Relaxed point defects in SnGe2 (Pmma)

Each is one defect in a periodic cell, named by the atoms that it adds and removes. Nearby atoms may have rearranged, and its site needn't be the most stable one. Unless it was free, the lattice is the bulk crystal's, which may come from another functional.

P in place of one Sn atom (Ge40PSn19), relaxed in r2SCAN:
60
Lattice="8.4127 -4.23 0 4.2063 8.46 0 8.4127 -16.92 18.0679" pbc="T T T"
Ge 5.259 0 0.678
Ge 9.453 4.177 0.678
Ge 5.275 4.286 0.678
Ge 9.465 -0.139 0.796
Ge 1.055 0.139 0.793
Sn 5.293 -2.141 2.215
P 9.464 -2.114 2.247
Sn 5.224 2.143 2.213
Sn 9.495 -6.291 2.282
Sn 9.434 2.064 2.281
Sn 7.47 -2.118 3.936
Sn 11.462 -2.114 3.933
Sn 7.361 -6.348 4.047
Sn 3.213 -2.127 4.057
Sn 7.304 2.123 4.057
Ge 3.156 -4.232 5.618
Ge 7.4 -4.216 5.573
Ge 11.535 -4.216 5.566
Ge 7.393 -0.017 5.568
Ge 11.529 -0.02 5.575
Ge 13.67 -4.229 6.926
Ge 9.45 -8.482 6.957
Ge 5.276 -4.21 6.956
Ge 9.467 -4.232 6.979
Ge 9.461 -0.001 6.981
Ge 9.475 -10.587 8.328
Ge 9.45 -6.356 8.332
Ge 5.269 -6.333 8.333
Ge 13.657 -6.333 8.325
Ge 9.461 -2.117 8.347
Ge 11.576 -10.569 9.714
Ge 7.361 -6.345 9.72
Ge 11.561 -6.349 9.71
Ge 15.763 -6.338 9.713
Ge 11.574 -2.12 9.71
Ge 11.575 -12.688 11.089
Ge 7.364 -8.462 11.085
Ge 11.561 -8.456 11.091
Ge 15.761 -8.457 11.085
Ge 11.568 -4.229 11.083
Ge 17.873 -8.453 12.449
Ge 9.471 -12.676 12.465
Ge 13.681 -12.697 12.47
Ge 9.457 -8.45 12.472
Ge 13.661 -8.466 12.471
Sn 13.698 -14.818 14.034
Sn 9.481 -10.561 14.046
Sn 13.652 -10.586 14.045
Sn 17.847 -10.554 14.028
Sn 13.67 -6.34 14.019
Sn 11.579 -14.794 15.808
Sn 19.966 -10.59 15.805
Sn 15.799 -14.842 15.854
Sn 11.568 -10.579 15.89
Sn 15.749 -10.546 15.851
Ge 15.787 -16.979 17.421
Ge 11.555 -16.869 17.418
Ge 11.563 -12.728 17.433
Ge 15.776 -12.692 17.37
Ge 19.988 -12.658 17.43

P in place of one Ge atom (Ge39PSn20), relaxed in r2SCAN:
60
Lattice="8.4127 -4.23 0 4.2063 8.46 0 8.4127 -16.92 18.0679" pbc="T T T"
Ge 1.043 0.013 0.687
Ge 5.263 0.002 0.699
Ge 9.482 -0.006 0.689
Ge 5.27 4.24 0.678
Ge 9.463 4.228 0.678
Sn 1.051 -2.106 2.247
Sn 5.267 2.127 2.25
Sn 9.474 2.115 2.246
Sn 5.259 -2.12 2.253
Sn 9.471 -2.113 2.261
Sn 7.371 2.112 4.05
Sn 7.366 -6.343 4.053
Sn 3.155 -2.117 4.052
Sn 7.365 -2.114 4.055
Sn 11.58 -2.117 4.055
Ge 3.158 -4.235 5.615
Ge 7.365 -4.228 5.618
Ge 11.581 -4.235 5.617
Ge 7.371 0.002 5.618
Ge 11.575 0 5.612
Ge 9.467 -8.467 6.987
Ge 5.26 -4.224 6.99
Ge 9.474 -4.228 6.98
Ge 13.685 -4.235 6.993
Ge 9.479 0.009 6.988
Ge 9.473 -6.346 8.34
Ge 9.468 -2.111 8.341
Ge 9.465 -10.585 8.358
Ge 5.267 -6.332 8.358
Ge 13.677 -6.345 8.37
Ge 11.573 -10.573 9.72
Ge 11.56 -6.352 9.732
Ge 7.386 -6.348 9.724
Ge 15.796 -6.335 9.733
Ge 11.556 -2.108 9.725
Ge 11.555 -12.681 11.083
Ge 7.365 -8.457 11.08
Ge 11.589 -8.463 11.083
Ge 15.794 -8.459 11.102
Ge 11.555 -4.226 11.1
Ge 13.668 -12.709 12.432
P 17.881 -8.452 12.445
Ge 9.475 -8.426 12.431
Ge 9.461 -12.664 12.477
Ge 13.685 -8.47 12.479
Sn 13.665 -14.831 14.001
Sn 13.656 -10.605 14.023
Sn 9.47 -10.53 14.023
Sn 17.87 -10.535 13.999
Sn 13.669 -6.337 14.019
Sn 15.776 -19.01 15.812
Sn 11.559 -14.829 15.816
Sn 15.78 -14.828 15.809
Sn 11.564 -10.575 15.827
Sn 15.76 -10.553 15.81
Ge 11.569 -16.922 17.401
Ge 15.781 -16.919 17.4
Ge 11.583 -12.698 17.374
Ge 15.778 -12.69 17.356
Ge 19.971 -12.68 17.372
